Relaxed surfaces of GaGeO3 (P-31m)

Miller indices refer to the conventional cell with roughly a = 5.0 Å, c = 5.9 Å. A slab's termination, or an adsorbate's site, needn't be the most stable one. Unless it was free, the lattice is the bulk crystal's, which may come from another functional.

A (0001) slab (6 Ga, 6 Ge and 18 O atoms), relaxed in PBEsol:
30
Lattice="4.9747 0 0 -2.4873 4.3082 0 0 0 29.031" pbc="T T F"
Ge 0 0 6.933
O 3.282 0 7.58
O 0.846 1.466 7.58
O -1.641 2.843 7.58
Ga 2.487 1.436 8.676
Ga 0 2.872 8.676
O 1.691 0 9.778
O -0.846 1.465 9.778
O 1.642 2.843 9.778
Ge 0 0 10.379
Ge 0 0 12.81
O 3.285 0 13.418
O 0.845 1.463 13.418
O -1.643 2.845 13.418
Ga 2.487 1.436 14.516
Ga 0 2.872 14.516
O 1.689 0 15.613
O -0.845 1.463 15.613
O 1.643 2.845 15.613
Ge 0 0 16.221
Ge 0 0 18.652
O 3.283 0 19.253
O 0.846 1.465 19.253
O -1.642 2.843 19.253
Ga 2.487 1.436 20.355
Ga 0 2.872 20.355
O 1.692 0 21.451
O -0.846 1.466 21.451
O 1.641 2.843 21.451
Ge 0 0 22.098

A (2-1-12) slab (12 Ga, 12 Ge and 36 O atoms), relaxed in PBEsol:
60
Lattice="7.6709 0 0 0 8.6164 0 0 0 27.4027" pbc="T T F"
O 0.128 0 6.237
Ge 7.641 0 7.857
O 1.457 4.308 8.203
O 7.522 1.504 8.838
O 7.522 7.112 8.838
O 2.676 1.428 9.019
Ga 1.403 2.719 8.989
Ga 1.403 5.897 8.989
O 2.676 7.189 9.019
Ge 2.495 0 10.038
Ge 4.803 4.308 10.325
O 5.901 0 10.728
Ga 7.21 1.454 10.817
Ga 7.21 7.162 10.817
O 0.894 0 10.898
O 0.939 2.875 10.859
O 5.862 2.863 10.9
O 0.939 5.741 10.859
O 5.862 5.754 10.9
Ge 4.332 0 11.626
Ge 0.854 4.308 11.923
O 4.288 4.308 12.532
O 4.318 1.437 12.71
O 4.318 7.179 12.71
O 7.092 1.434 12.846
Ga 5.747 2.838 12.814
Ga 5.747 5.779 12.814
O 7.092 7.182 12.846
O 7.064 4.308 12.941
Ge 2.712 4.308 13.492
Ge 7.002 0 13.911
O 2.651 0 14.462
Ga 3.967 1.47 14.589
O 2.622 2.874 14.556
O 2.622 5.742 14.556
Ga 3.967 7.146 14.589
O 5.396 2.871 14.693
O 5.396 5.745 14.693
O 5.426 0 14.87
Ge 1.189 0 15.479
Ge 5.382 4.308 15.777
O 1.104 1.433 16.544
O 3.853 1.445 16.503
O 1.149 4.308 16.505
O 1.104 7.183 16.544
O 3.853 7.171 16.503
Ga 2.504 2.854 16.585
Ga 2.504 5.763 16.585
O 3.813 4.308 16.675
Ge 4.911 0 17.078
Ge 7.22 4.308 17.364
Ga 0.64 1.589 18.413
O 7.038 2.88 18.383
O 7.038 5.736 18.383
Ga 0.64 7.028 18.413
O 2.192 2.804 18.564
O 2.192 5.812 18.564
O 0.587 0 19.2
Ge 2.073 4.308 19.546
O 1.915 4.308 21.166

A (10-10) slab (6 Ga, 6 Ge and 18 O atoms), relaxed in PBEsol:
30
Lattice="4.9747 0 0 0 5.8392 0 0 0 25.482" pbc="T T F"
O 1.429 1.139 6.905
O 3.546 4.701 6.905
Ga 0 0 7.206
Ge 2.336 1.697 8.34
Ge 2.638 4.142 8.34
O 4.055 1.112 8.443
O 0.919 4.728 8.443
Ga 0 0 9.916
O 1.598 1.109 9.887
O 3.377 4.73 9.887
Ga 2.487 0 11.29
O 4.116 1.103 11.285
O 0.859 4.736 11.285
O 1.682 1.091 12.741
Ge 4.973 1.708 12.741
Ge 0.002 4.131 12.741
O 3.293 4.748 12.741
Ga 2.487 0 14.192
O 4.116 1.103 14.197
O 0.859 4.736 14.197
Ga 0 0 15.566
O 1.598 1.109 15.595
O 3.377 4.73 15.595
O 4.055 1.112 17.039
O 0.919 4.728 17.039
Ge 2.336 1.697 17.142
Ge 2.638 4.142 17.142
Ga 0 0 18.276
O 1.429 1.139 18.577
O 3.546 4.701 18.577

A (11-24) slab (18 Ga, 18 Ge and 54 O atoms), relaxed in PBEsol:
90
Lattice="8.6164 0 0 0 11.5362 0 0 0 25.2709" pbc="T T F"
O 3.665 9.767 6.538
O 1.966 1.04 6.947
Ga 2.291 10.834 7.058
O 0.794 9.834 7.3
O 7.666 0.528 7.632
O 6.494 9.557 7.594
Ge 0.006 5.041 7.885
Ge 4.756 9.588 7.912
O 7.222 3.839 8.031
O 1.501 3.991 8.011
Ge 7.98 10.402 8.145
O 4.343 4.109 8.169
Ga 1.632 2.123 8.302
Ga 7.272 2.007 8.533
O 4.12 11.164 8.664
Ge 4.383 7.452 9.241
Ga 5.708 4.287 9.336
Ga 2.997 4.401 9.337
O 0.003 6.23 9.272
O 5.787 6.317 9.31
O 2.905 6.413 9.261
O 2.929 2.136 9.607
O 5.77 2.074 9.556
O 0.183 2.159 9.635
Ge 4.317 1.063 9.758
Ge 8.53 9.496 10.444
Ga 1.462 6.51 10.589
O 1.42 8.486 10.564
O 7.191 4.397 10.696
O 1.547 4.499 10.698
Ga 7.168 6.408 10.668
O 7.123 8.379 10.657
O 4.337 4.412 10.842
O 4.316 8.453 10.752
Ge 0.107 3.459 10.949
O 8.612 10.628 11.844
Ge 4.313 0.071 11.931
O 5.761 10.547 11.908
O 2.859 10.558 11.946
O 0.021 6.533 11.971
Ga 2.866 8.579 12.021
O 5.786 6.547 12.127
O 2.822 6.605 12.061
Ga 5.74 8.534 12.071
Ge 4.285 5.558 12.184
O 7.138 1.224 13.144
Ge 0.023 2.213 13.087
O 1.487 1.165 13.21
Ga 7.184 10.772 13.2
O 4.288 1.237 13.3
Ge 8.611 7.699 13.34
O 1.449 8.749 13.325
Ga 1.442 10.728 13.25
O 4.312 8.678 13.426
O 7.164 8.76 13.363
Ge 4.201 4.311 14.321
O 8.588 3.359 14.429
O 8.608 10.853 14.519
Ga 5.756 1.363 14.603
O 2.761 3.271 14.573
O 5.733 3.373 14.575
O 5.802 10.927 14.614
Ga 2.846 1.26 14.682
O 2.888 10.82 14.706
Ge 4.395 9.811 14.827
Ge 8.607 6.707 15.513
O 4.125 5.612 15.636
O 1.379 5.635 15.664
O 7.155 5.697 15.714
Ga 1.311 3.369 15.934
Ga 7.216 3.483 15.935
Ge 8.542 0.318 16.03
O 1.403 1.358 16.01
O 4.305 1.54 15.999
O 7.138 1.454 15.961
O 0.188 8.143 16.606
Ga 5.652 5.764 16.738
Ga 2.676 5.647 16.969
O 8.582 3.661 17.102
Ge 4.945 8.904 17.126
O 5.703 3.932 17.24
O 2.808 3.779 17.26
Ge 4.302 2.729 17.386
Ge 8.169 9.718 17.358
O 5.258 7.242 17.639
O 6.43 9.75 17.677
O 3.514 9.473 17.971
Ga 2.017 8.473 18.213
O 2.343 6.73 18.323
O 0.643 9.54 18.733

A (2-1-11) slab (40 Ga, 40 Ge and 120 O atoms), relaxed in PBEsol:
200
Lattice="7.6709 0 0 -3.6562 28.5165 0 0 0 26.3328" pbc="T T F"
Ge 5.603 11.525 7.579
O 1.955 14.345 7.733
O -1.031 21.464 7.782
O 5.001 7.059 7.867
Ge 0.123 5.049 8
O -1.031 9.726 8.002
O 3.647 16.863 8.081
O 5.017 18.897 8.096
O 3.697 4.451 8.213
O 0.767 23.813 8.192
O 2.054 1.999 8.288
O 1.154 11.46 8.334
O 2.501 26.071 8.261
Ga 0.748 13.223 8.461
Ga 1.889 15.955 8.525
Ge 3.109 18.755 8.459
Ga 3.504 6.286 8.599
Ga 4.937 8.734 8.553
Ga -2.514 20.891 8.599
Ga -0.846 23.069 8.609
O -1.165 12.951 8.686
O -0.031 15.82 8.712
O -2.868 28.006 8.724
O 2.967 8.267 8.843
O 4.473 10.641 8.803
O 1.527 18.019 8.793
O 3.227 20.519 8.818
O 6.193 0.982 8.875
Ga 0.383 1.624 8.907
O 1.483 5.889 8.903
O -0.184 3.481 9.023
O -2.842 22.856 8.965
Ga 2.942 27.652 8.955
Ge 5.043 17.379 9.135
O -1.559 25.313 9.146
Ge 2.97 3.216 9.184
Ge 0.172 10.295 9.205
Ge 1.809 24.757 9.212
O 0.139 27.703 9.181
Ge -1.468 27.068 9.281
Ge 4.89 1.881 10.122
Ge 1.961 8.964 10.112
Ge -0.782 16.177 10.205
Ge 3.764 23.55 10.216
O 3.735 18.328 10.272
O 0.77 13.494 10.427
O 2.306 15.889 10.443
O 5.277 8.614 10.482
O -0.876 10.996 10.544
O -2.222 20.555 10.526
O 2.035 3.801 10.634
O 3.663 6.147 10.552
Ga -1.145 12.916 10.618
O -0.565 22.94 10.568
O 0.888 25.388 10.647
Ga 4.85 10.557 10.683
O 0.471 1.45 10.809
Ga 1.748 5.751 10.837
Ga 1.895 17.774 10.838
O 2.767 27.531 10.83
Ga 3.518 20.279 10.867
Ga -0.956 24.824 10.946
Ga 0.085 3.443 10.957
O 4.605 12.538 11.017
Ga 0.804 27.294 10.987
O -0.217 5.355 11.144
O 2.984 10.097 11.118
O -1.543 14.883 11.116
O 5.87 2.922 11.227
O 1.394 7.638 11.192
O 0.045 17.383 11.23
O 1.662 19.708 11.181
O 3.205 22.124 11.25
O -1.342 26.917 11.239
O 4.28 0.651 11.333
O -2.85 24.474 11.363
Ge 4.61 7.313 11.515
Ge 1.803 14.478 11.47
Ge -1.223 21.62 11.585
Ge 7.317 0.25 11.835
Ge 6.425 6.069 12.436
Ge 3.661 13.186 12.382
Ge 0.662 20.355 12.539
O -0.848 12.794 12.626
O 5.134 10.372 12.677
O 0.735 15.171 12.741
O 1.956 5.616 12.843
O 3.586 7.98 12.833
O 2.328 17.52 12.753
O 3.907 19.949 12.776
Ge -2.239 27.533 12.757
O 0.249 3.257 12.885
O -2.2 22.306 12.916
O -0.644 24.687 12.878
O 0.989 27.059 12.924
Ga 3.267 9.897 13.028
O 6.313 0.934 13.098
Ga 1.676 7.515 13.124
Ga -1.135 14.652 13.057
Ga 5.995 2.899 13.209
O 1.358 9.48 13.235
Ga 0.444 17.045 13.174
Ga 3.571 21.886 13.159
Ga 4.404 0.517 13.305
Ga -2.521 24.278 13.276
O -0.249 7.157 13.448
O 3.026 11.872 13.409
O -1.457 16.624 13.417
O 4.084 2.433 13.5
O 5.715 4.798 13.49
O 4.659 14.243 13.454
Ge -1.417 11.398 13.576
O 0.108 18.982 13.557
O 1.687 21.41 13.58
O 3.28 23.759 13.592
O 2.536 0.042 13.656
O -2.808 26.137 13.706
Ge 3.353 18.575 13.794
Ge 1.246 4.345 13.896
Ge 0.354 25.744 13.95
Ge 0.354 10.164 14.498
Ge 5.238 17.31 14.748
Ge 3.061 3.101 14.817
Ge 2.212 24.452 14.863
O 3.391 9.763 15
O -0.806 14.456 14.97
O 6.277 2.776 15.141
O 1.801 7.492 15.106
O 5.357 12.013 15.094
O 0.81 16.806 15.083
O 3.97 21.548 15.103
O 4.687 0.317 15.215
O 0.217 5.059 15.189
O 2.352 19.223 15.151
O -2.113 24.047 15.217
Ga 3.211 11.636 15.345
O -0.59 26.392 15.316
Ga -0.085 6.971 15.376
Ga 4.971 14.107 15.387
Ga 5.923 4.663 15.495
O -0.471 8.964 15.524
O 1.248 11.399 15.503
Ga 0.497 18.651 15.465
Ga 2.12 21.156 15.495
Ga -0.835 28.374 15.65
O 5.636 6.613 15.699
O 3.127 13.542 15.686
Ga -2.511 26.014 15.715
O 4.008 4.267 15.781
O 4.58 15.99 15.765
O -1.434 18.375 15.807
O -2.78 27.935 15.789
O 2.394 1.8 15.85
O 1.708 23.041 15.89
O 3.245 25.436 15.906
Ge 0.251 15.38 16.116
O 0.28 20.603 16.061
Ge -2.874 22.754 16.128
Ge 5.71 1.45 16.221
Ge 2.781 8.533 16.21
Ge 7.499 0.119 17.128
Ge 4.701 7.197 17.149
Ge 5.483 11.862 17.052
Ge 2.206 14.173 17.121
O 3.876 11.227 17.152
O 5.574 13.617 17.186
Ge -1.028 21.551 17.197
O 0.184 6.933 17.31
O 6.188 4.525 17.429
Ga -0.383 8.79 17.426
Ga 1.073 11.278 17.378
O -0.814 16.075 17.368
O 4.704 2.147 17.49
O 1.478 9.432 17.458
O 0.788 18.411 17.515
O 2.487 20.911 17.54
O -0.458 28.289 17.53
O -0.788 10.924 17.609
O 4.046 23.11 17.621
O -2.491 25.979 17.647
Ga 4.167 4.128 17.734
Ga 4.86 15.861 17.723
Ga -1.143 18.04 17.734
Ga 2.734 1.68 17.78
Ga 2.125 22.975 17.808
Ge 0.906 20.176 17.873
Ga 3.267 25.707 17.871
O 5.617 8.415 18.045
O 2.861 27.471 17.999
O 3.974 5.963 18.119
O 1.514 12.859 18.072
O 3.248 15.118 18.141
O -1.002 20.033 18.237
O 1.031 0.688 18.33
Ge -0.123 5.364 18.333
O 0.367 22.067 18.252
O 2.67 3.355 18.466
O 5.045 17.467 18.55
O 2.059 24.585 18.6
Ge -1.589 27.405 18.754
